Relaxed structures from a DFT study of an adlayer of SiH on Co/Si-terminated CoSi(100)

They can include metastable forms and reference structures, such as a clean host or a free molecule. Learned potentials proposed many of the starting structures, and made any amorphous part.

A slab (Co48H16Si64), relaxed in rev-vdW-DF2 with the first 48 atoms held:
128
Lattice="12.4992 0 0 -3.1248 9.3744 0 0 0 25" pbc="T T F"
Co 0 2.219 6
Co 6.25 2.219 6
Co 3.125 5.344 6
Co 9.374 5.344 6
Co 0 8.469 6
Co 6.25 8.469 6
Si 0.983 0 6.055
Si 7.232 0 6.055
Si 4.107 3.125 6.055
Si 10.357 3.125 6.055
Si 0.983 6.25 6.055
Si 7.232 6.25 6.055
Si 4.687 0.58 6.874
Si 10.937 0.58 6.874
Co 2.468 1.562 6.929
Co 8.718 1.562 6.929
Si 1.562 3.704 6.874
Si 7.812 3.704 6.874
Co -0.657 4.687 6.929
Co 5.593 4.687 6.929
Si -1.562 6.829 6.874
Si 4.687 6.829 6.874
Co 2.468 7.812 6.929
Co 8.718 7.812 6.929
Co 4.687 2.468 8.21
Co 10.937 2.468 8.21
Co 1.562 5.593 8.21
Co 7.812 5.593 8.21
Co -1.562 8.718 8.21
Co 4.687 8.718 8.21
Si 0.58 1.562 8.264
Si 6.829 1.562 8.264
Si 3.704 4.687 8.264
Si 9.954 4.687 8.264
Si 0.58 7.812 8.264
Si 6.829 7.812 8.264
Co 5.344 0 9.139
Co 11.594 0 9.139
Si 3.125 0.983 9.084
Si 9.374 0.983 9.084
Co 2.219 3.125 9.139
Co 8.469 3.125 9.139
Si 0 4.107 9.084
Si 6.25 4.107 9.084
Co -0.906 6.25 9.139
Co 5.344 6.25 9.139
Si 3.125 7.232 9.084
Si 9.374 7.232 9.084
Co -0.007 2.216 10.447
Co 6.261 2.19 10.421
Co 9.377 5.346 10.406
Si 7.236 6.276 10.449
Co 0.015 8.468 10.445
Co 6.266 8.469 10.428
Si 0.982 0.019 10.478
Si 4.105 3.128 10.466
Si 10.354 3.117 10.49
Co 3.114 5.342 10.46
Si 0.989 6.245 10.53
Si 4.113 9.358 10.489
Si 7.826 3.689 11.229
Si -1.57 6.851 11.247
Si 4.722 0.57 11.298
Si 10.948 0.586 11.309
Co 2.474 1.578 11.347
Si 1.568 3.732 11.314
Co -0.629 4.678 11.324
Co 5.58 4.709 11.313
Si 4.693 6.825 11.27
Co 8.739 1.536 11.356
Co 8.711 7.835 11.364
Co 2.472 7.784 11.451
Co 4.739 2.48 12.62
Co 7.836 5.569 12.571
Co 4.715 8.627 12.605
Co -1.541 8.731 12.642
Si 6.862 1.477 12.738
Si 0.559 1.638 12.723
Co 10.866 2.424 12.708
Si 9.946 4.703 12.667
Si 6.839 7.854 12.724
Si 3.756 4.733 12.76
Si 0.609 7.817 12.771
Co 1.604 5.527 12.864
Si 6.34 3.977 13.322
Si 3.165 0.842 13.403
Co 8.434 3.062 13.449
Co -1.004 6.249 13.416
Si -0.142 4.035 13.518
Si 9.405 7.157 13.476
Si 9.322 0.822 13.632
Co 2.263 3.06 13.632
Co 5.327 0.076 13.672
Si 3.299 7.146 13.659
Co 11.693 0.05 13.81
Co 5.48 6.132 13.866
Si 7.658 5.944 14.737
Si 4.209 2.688 14.806
Si -1.823 9.216 14.845
Si 10.051 3.088 14.94
H -1.186 6.232 14.987
Si 0.521 6.454 14.962
Si 1.994 4.674 15.175
Si 7.333 2.992 15.446
Si 5.316 4.54 15.541
Si 2.106 8.025 15.46
Si 11.576 1.432 15.612
Si 1.658 2.045 15.596
Si 8.122 8.084 15.558
Si 6.293 0.92 15.685
H 10.171 4.37 15.741
Si 8.508 0.211 15.81
Si 5.808 7.343 15.772
H 8.045 5.099 15.91
H -1.554 8.22 15.937
H 4.076 1.724 15.952
Si -0.007 3.733 15.962
H 3.029 5.125 16.176
H 8.018 3.214 16.785
H 2.533 7.876 16.89
H 8.844 7.941 16.862
H 2.251 2.038 16.978
H 5.411 4.704 17.028
H 9.113 0.686 17.111
H 5.793 0.988 17.107
H 11.613 1.007 17.059
H 5.894 6.843 17.188
H -0.566 4.087 17.312

A slab (Co48H17Si65), relaxed in rev-vdW-DF2 with the first 48 atoms held:
130
Lattice="12.4992 0 0 -3.1248 9.3744 0 0 0 25" pbc="T T F"
Co 0 2.219 6
Co 6.25 2.219 6
Co 3.125 5.344 6
Co 9.374 5.344 6
Co 0 8.469 6
Co 6.25 8.469 6
Si 0.983 0 6.055
Si 7.232 0 6.055
Si 4.107 3.125 6.055
Si 10.357 3.125 6.055
Si 0.983 6.25 6.055
Si 7.232 6.25 6.055
Si 4.687 0.58 6.874
Si 10.937 0.58 6.874
Co 2.468 1.562 6.929
Co 8.718 1.562 6.929
Si 1.562 3.704 6.874
Si 7.812 3.704 6.874
Co -0.657 4.687 6.929
Co 5.593 4.687 6.929
Si -1.562 6.829 6.874
Si 4.687 6.829 6.874
Co 2.468 7.812 6.929
Co 8.718 7.812 6.929
Co 4.687 2.468 8.21
Co 10.937 2.468 8.21
Co 1.562 5.593 8.21
Co 7.812 5.593 8.21
Co -1.562 8.718 8.21
Co 4.687 8.718 8.21
Si 0.58 1.562 8.264
Si 6.829 1.562 8.264
Si 3.704 4.687 8.264
Si 9.954 4.687 8.264
Si 0.58 7.812 8.264
Si 6.829 7.812 8.264
Co 5.344 0 9.139
Co 11.594 0 9.139
Si 3.125 0.983 9.084
Si 9.374 0.983 9.084
Co 2.219 3.125 9.139
Co 8.469 3.125 9.139
Si 0 4.107 9.084
Si 6.25 4.107 9.084
Co -0.906 6.25 9.139
Co 5.344 6.25 9.139
Si 3.125 7.232 9.084
Si 9.374 7.232 9.084
Co 6.248 2.2 10.435
Co 9.359 5.33 10.402
Co 0.018 8.483 10.415
Co 6.265 8.472 10.434
Si 0.982 0.036 10.462
Si 7.245 0.007 10.489
Co 0.006 2.222 10.453
Si 4.1 3.124 10.504
Si 10.36 3.107 10.5
Co 3.126 5.334 10.47
Si 0.986 6.24 10.509
Si 7.223 6.262 10.469
Si 4.703 6.829 11.245
Si -1.585 6.852 11.203
Si 4.71 0.588 11.297
Si 10.961 0.577 11.33
Si 1.587 3.729 11.34
Si 7.813 3.686 11.258
Co -0.625 4.668 11.324
Co 5.563 4.693 11.34
Co 8.748 1.532 11.369
Co 2.484 1.588 11.369
Co 2.477 7.816 11.363
Co 8.699 7.82 11.358
Co 7.789 5.574 12.619
Co 4.726 8.626 12.614
Co -1.518 8.727 12.566
Si 0.605 1.658 12.743
Co 4.747 2.433 12.709
Co 10.935 2.443 12.718
Si 9.944 4.697 12.658
Si 0.598 7.827 12.717
Si 6.872 1.476 12.787
Co 1.567 5.591 12.782
Si 6.84 7.84 12.77
Si 3.745 4.724 12.857
Co -1.002 6.256 13.317
Si 6.315 3.993 13.38
Si 3.17 0.856 13.452
Co 8.473 3.061 13.47
Si 9.415 7.13 13.451
Si 3.215 7.185 13.481
Si 9.386 0.822 13.641
Si -0.051 4.058 13.571
Co 11.736 0.005 13.734
Co 2.226 9.312 13.681
Co 2.269 3.13 13.798
Co 5.361 6.133 14.275
Si 7.683 5.914 14.792
H -1.25 6.327 14.834
Si -1.709 9.134 14.759
Si 4.215 2.636 14.94
Si 10.182 3.159 14.915
Si 0.506 6.185 14.917
Si 7.477 2.882 15.481
Si 1.795 8.016 15.533
Si 8.377 8.068 15.55
Si 6.424 0.767 15.634
Si 11.557 1.397 15.594
Si 1.377 1.976 15.573
Si 5.532 4.351 15.736
H 10.269 4.417 15.745
H -1.327 8.163 15.834
Si 8.646 0.212 15.863
H 8.178 5.091 15.943
Si 3.606 6.373 15.868
H 4.045 1.594 16.008
Si 2.572 4.263 15.955
Si 6.148 7.397 16.032
Si 0.224 4.182 16.111
H 8.197 3.093 16.801
H 9.183 7.863 16.795
H 1.994 1.768 16.927
H 1.351 8.455 16.906
H 5.905 0.855 17.047
H 11.509 0.895 17.021
H 9.119 0.817 17.159
H 3.083 3.675 17.249
H 5.611 4.585 17.22
H 3.993 6.663 17.302
H -0.55 4.265 17.404
H 6.364 6.864 17.416

A slab (Co48H17Si65), relaxed in rev-vdW-DF2 with the first 48 atoms held:
130
Lattice="12.4992 0 0 -3.1248 9.3744 0 0 0 25" pbc="T T F"
Co 0 2.219 6
Co 6.25 2.219 6
Co 3.125 5.344 6
Co 9.374 5.344 6
Co 0 8.469 6
Co 6.25 8.469 6
Si 0.983 0 6.055
Si 7.232 0 6.055
Si 4.107 3.125 6.055
Si 10.357 3.125 6.055
Si 0.983 6.25 6.055
Si 7.232 6.25 6.055
Si 4.687 0.58 6.874
Si 10.937 0.58 6.874
Co 2.468 1.562 6.929
Co 8.718 1.562 6.929
Si 1.562 3.704 6.874
Si 7.812 3.704 6.874
Co -0.657 4.687 6.929
Co 5.593 4.687 6.929
Si -1.562 6.829 6.874
Si 4.687 6.829 6.874
Co 2.468 7.812 6.929
Co 8.718 7.812 6.929
Co 4.687 2.468 8.21
Co 10.937 2.468 8.21
Co 1.562 5.593 8.21
Co 7.812 5.593 8.21
Co -1.562 8.718 8.21
Co 4.687 8.718 8.21
Si 0.58 1.562 8.264
Si 6.829 1.562 8.264
Si 3.704 4.687 8.264
Si 9.954 4.687 8.264
Si 0.58 7.812 8.264
Si 6.829 7.812 8.264
Co 5.344 0 9.139
Co 11.594 0 9.139
Si 3.125 0.983 9.084
Si 9.374 0.983 9.084
Co 2.219 3.125 9.139
Co 8.469 3.125 9.139
Si 0 4.107 9.084
Si 6.25 4.107 9.084
Co -0.906 6.25 9.139
Co 5.344 6.25 9.139
Si 3.125 7.232 9.084
Si 9.374 7.232 9.084
Co 6.243 2.201 10.438
Co 3.146 5.33 10.44
Co 9.37 5.333 10.41
Co 0.018 8.483 10.413
Co 6.268 8.476 10.439
Si 0.974 0.034 10.474
Si 7.246 0.006 10.488
Co -0.009 2.22 10.46
Si 4.099 3.122 10.502
Si 10.354 3.108 10.508
Si 0.993 6.246 10.478
Si 7.228 6.265 10.476
Si -1.575 6.845 11.214
Si 4.7 6.83 11.246
Si 4.705 0.588 11.294
Si 10.958 0.584 11.345
Si 1.575 3.713 11.311
Si 7.807 3.693 11.257
Co -0.634 4.668 11.327
Co 2.489 7.831 11.328
Co 8.734 1.536 11.377
Co 2.471 1.587 11.375
Co 5.559 4.698 11.352
Co 8.7 7.814 11.39
Co 1.595 5.576 12.616
Co 7.804 5.57 12.625
Co 4.707 8.616 12.626
Co -1.508 8.715 12.565
Co 4.715 2.435 12.722
Co 10.9 2.468 12.743
Si 9.968 4.693 12.696
Si 0.619 7.766 12.697
Si 6.845 1.468 12.785
Si 0.576 1.717 12.765
Si 3.715 4.716 12.844
Si 6.833 7.848 12.772
Co -0.932 6.237 13.332
Si 3.186 0.812 13.426
Si 6.291 4.001 13.386
Co 8.43 3.059 13.467
Si 9.465 7.08 13.485
Si 3.155 7.181 13.466
Si 9.345 0.823 13.642
Si -0.028 4.181 13.662
Co 2.2 9.297 13.685
Co 11.702 0.052 13.755
Co 2.221 3.135 13.832
Co 5.299 6.152 14.271
Si -1.808 9.2 14.708
Si 7.62 5.91 14.785
Si 4.159 2.675 14.937
Si 10.081 3.144 14.942
Si -0.331 6.714 15.348
Si 7.395 2.874 15.465
Si 1.653 7.988 15.524
Si 8.355 8.048 15.529
Si 6.36 0.765 15.642
Si 11.504 1.413 15.59
Si 1.522 1.899 15.674
Si 5.45 4.393 15.739
H 10.193 4.405 15.768
Si 3.477 6.364 15.806
H -1.276 8.174 15.794
Si 8.59 0.225 15.862
Si 2.344 4.34 15.884
H 4.038 1.622 16.004
H 8.095 5.101 15.954
Si 6.098 7.413 16.02
Si 0.053 3.788 16.088
H -0.788 6.218 16.711
H 8.112 3.112 16.785
H 9.185 7.902 16.769
H 1.566 8.498 16.943
H 11.53 0.932 17.023
H 2.073 1.65 17.047
H 9.092 0.832 17.148
H 5.889 0.907 17.064
H 2.904 3.757 17.168
H 5.569 4.611 17.221
H 3.853 6.708 17.23
H -0.645 3.79 17.429
H 6.279 6.873 17.407

A slab (Co48H17Si65), relaxed in rev-vdW-DF2 with the first 48 atoms held:
130
Lattice="12.4992 0 0 -3.1248 9.3744 0 0 0 25" pbc="T T F"
Co 0 2.219 6
Co 6.25 2.219 6
Co 3.125 5.344 6
Co 9.374 5.344 6
Co 0 8.469 6
Co 6.25 8.469 6
Si 0.983 0 6.055
Si 7.232 0 6.055
Si 4.107 3.125 6.055
Si 10.357 3.125 6.055
Si 0.983 6.25 6.055
Si 7.232 6.25 6.055
Si 4.687 0.58 6.874
Si 10.937 0.58 6.874
Co 2.468 1.562 6.929
Co 8.718 1.562 6.929
Si 1.562 3.704 6.874
Si 7.812 3.704 6.874
Co -0.657 4.687 6.929
Co 5.593 4.687 6.929
Si -1.562 6.829 6.874
Si 4.687 6.829 6.874
Co 2.468 7.812 6.929
Co 8.718 7.812 6.929
Co 4.687 2.468 8.21
Co 10.937 2.468 8.21
Co 1.562 5.593 8.21
Co 7.812 5.593 8.21
Co -1.562 8.718 8.21
Co 4.687 8.718 8.21
Si 0.58 1.562 8.264
Si 6.829 1.562 8.264
Si 3.704 4.687 8.264
Si 9.954 4.687 8.264
Si 0.58 7.812 8.264
Si 6.829 7.812 8.264
Co 5.344 0 9.139
Co 11.594 0 9.139
Si 3.125 0.983 9.084
Si 9.374 0.983 9.084
Co 2.219 3.125 9.139
Co 8.469 3.125 9.139
Si 0 4.107 9.084
Si 6.25 4.107 9.084
Co -0.906 6.25 9.139
Co 5.344 6.25 9.139
Si 3.125 7.232 9.084
Si 9.374 7.232 9.084
Co 6.245 2.203 10.438
Co 3.146 5.336 10.439
Co 9.368 5.331 10.409
Co 0.02 8.484 10.405
Co 6.266 8.472 10.438
Si 0.977 0.035 10.465
Si 7.244 0.003 10.493
Co -0.007 2.222 10.452
Si 4.102 3.123 10.504
Si 10.355 3.107 10.509
Si 0.992 6.252 10.477
Si 7.228 6.262 10.477
Si -1.577 6.845 11.213
Si 4.7 6.832 11.249
Si 4.702 0.579 11.301
Si 10.959 0.577 11.349
Si 1.577 3.716 11.318
Si 7.819 3.682 11.261
Co -0.636 4.673 11.308
Co 2.484 7.827 11.342
Co 8.742 1.525 11.376
Co 2.474 1.589 11.373
Co 5.559 4.698 11.363
Co 8.702 7.81 11.382
Co -1.514 8.715 12.545
Co 1.592 5.592 12.607
Co 7.806 5.562 12.62
Co 4.708 8.612 12.632
Co 4.729 2.421 12.71
Co 10.936 2.476 12.737
Si 9.974 4.705 12.703
Si 0.603 7.778 12.715
Si 6.852 1.458 12.792
Si 0.591 1.702 12.752
Si 3.718 4.73 12.834
Si 6.837 7.835 12.775
Co -0.937 6.237 13.329
Si 3.163 0.832 13.449
Si 6.322 3.973 13.381
Co 8.465 3.053 13.47
Si 9.482 7.1 13.496
Si 3.162 7.176 13.493
Si 9.371 0.822 13.647
Si -0.027 4.181 13.615
Co 11.706 0.016 13.714
Co 2.193 9.276 13.698
Co 2.238 3.176 13.799
Co 5.367 6.13 14.213
Si -1.774 9.198 14.702
Si 7.685 5.899 14.788
Si 4.172 2.643 14.93
Si 10.153 3.148 14.937
Si -0.279 6.357 15.438
Si 7.442 2.837 15.465
Si 1.618 7.843 15.473
Si 8.374 8.058 15.533
Si 6.356 0.733 15.634
Si 11.526 1.392 15.584
Si 1.343 2.025 15.56
Si 5.504 4.354 15.709
H 10.253 4.384 15.802
Si 3.581 6.298 15.767
H -1.431 8.294 15.843
Si 8.591 0.198 15.855
H 4.011 1.596 15.991
Si 2.515 4.257 15.969
H 8.134 5.083 15.961
Si 6.133 7.393 15.988
Si 0.196 4.157 16.257
H -1.188 6.608 16.634
H 8.148 3.086 16.787
H 9.157 7.874 16.795
H 1.981 1.728 16.89
H 1.741 8.319 16.902
H 5.857 0.858 17.048
H 11.51 0.892 17.012
H 9.092 0.794 17.146
H 3.108 3.644 17.216
H 5.618 4.6 17.187
H 3.932 6.792 17.151
H 6.307 6.844 17.373
H -0.456 3.868 17.588

A slab (Co48H18Si66), relaxed in rev-vdW-DF2 with the first 48 atoms held:
132
Lattice="12.4992 0 0 -3.1248 9.3744 0 0 0 25" pbc="T T F"
Co 0 2.219 6
Co 6.25 2.219 6
Co 3.125 5.344 6
Co 9.374 5.344 6
Co 0 8.469 6
Co 6.25 8.469 6
Si 0.983 0 6.055
Si 7.232 0 6.055
Si 4.107 3.125 6.055
Si 10.357 3.125 6.055
Si 0.983 6.25 6.055
Si 7.232 6.25 6.055
Si 4.687 0.58 6.874
Si 10.937 0.58 6.874
Co 2.468 1.562 6.929
Co 8.718 1.562 6.929
Si 1.562 3.704 6.874
Si 7.812 3.704 6.874
Co -0.657 4.687 6.929
Co 5.593 4.687 6.929
Si -1.562 6.829 6.874
Si 4.687 6.829 6.874
Co 2.468 7.812 6.929
Co 8.718 7.812 6.929
Co 4.687 2.468 8.21
Co 10.937 2.468 8.21
Co 1.562 5.593 8.21
Co 7.812 5.593 8.21
Co -1.562 8.718 8.21
Co 4.687 8.718 8.21
Si 0.58 1.562 8.264
Si 6.829 1.562 8.264
Si 3.704 4.687 8.264
Si 9.954 4.687 8.264
Si 0.58 7.812 8.264
Si 6.829 7.812 8.264
Co 5.344 0 9.139
Co 11.594 0 9.139
Si 3.125 0.983 9.084
Si 9.374 0.983 9.084
Co 2.219 3.125 9.139
Co 8.469 3.125 9.139
Si 0 4.107 9.084
Si 6.25 4.107 9.084
Co -0.906 6.25 9.139
Co 5.344 6.25 9.139
Si 3.125 7.232 9.084
Si 9.374 7.232 9.084
Co 0.002 2.204 10.444
Co 6.252 2.204 10.443
Co 3.127 5.328 10.443
Co 9.377 5.329 10.443
Co 0.002 8.454 10.443
Co 6.252 8.454 10.443
Si 0.988 0.003 10.47
Si 7.237 0.003 10.47
Si 4.112 3.128 10.47
Si 10.362 3.127 10.47
Si 0.988 6.253 10.47
Si 7.237 6.253 10.47
Si 4.702 0.57 11.281
Si 10.951 0.57 11.281
Si 1.576 3.695 11.28
Si 7.827 3.695 11.28
Si -1.548 6.82 11.28
Si 4.701 6.819 11.28
Co 2.485 1.568 11.362
Co 8.735 1.568 11.362
Co -0.64 4.694 11.361
Co 5.61 4.693 11.361
Co 2.485 7.818 11.361
Co 8.736 7.818 11.362
Si 0.588 1.538 12.706
Si 6.839 1.54 12.706
Co 4.681 2.418 12.668
Co 10.929 2.418 12.668
Si 3.713 4.664 12.706
Si 9.964 4.665 12.707
Co 1.555 5.542 12.667
Co 7.807 5.542 12.666
Si 0.59 7.79 12.706
Si 6.838 7.788 12.706
Co -1.568 8.666 12.667
Co 4.68 8.666 12.668
Si 0.03 3.981 13.447
Si 6.281 3.982 13.449
Si 3.157 0.857 13.451
Si 9.405 0.856 13.45
Si 3.155 7.105 13.45
Si 9.406 7.106 13.45
Co 2.206 3.101 13.715
Co 8.457 3.103 13.719
Co -0.913 6.226 13.722
Co 5.333 6.223 13.717
Co 8.457 9.349 13.715
Co 2.21 9.353 13.719
Si 4.688 2.651 14.887
Si 10.936 2.658 14.889
Si 1.555 5.782 14.887
Si 7.809 5.776 14.886
Si -1.563 8.899 14.886
Si 4.684 8.906 14.887
Si 2.12 1.763 15.585
Si 8.381 1.765 15.591
Si -0.994 4.89 15.593
Si 5.242 4.886 15.588
Si 2.133 8.016 15.591
Si 8.372 8.012 15.586
Si -0.155 1.087 15.721
Si 6.102 1.089 15.727
Si 2.965 4.213 15.721
Si 9.223 4.213 15.726
Si -0.145 7.341 15.729
Si 6.095 7.338 15.721
H 3.851 1.668 15.899
H 10.095 1.651 15.892
H 0.712 4.766 15.894
H 6.971 4.785 15.897
H -2.402 7.911 15.897
H 3.845 7.896 15.892
H 2.174 1.72 17.092
H 8.415 1.732 17.099
H -0.975 4.871 17.102
H 5.292 4.851 17.095
H 2.166 7.983 17.1
H 8.418 7.974 17.093
H 5.868 0.819 17.186
H 12.111 0.812 17.18
H 2.73 3.938 17.179
H 8.988 3.943 17.185
H -0.381 7.069 17.187
H 5.86 7.063 17.18
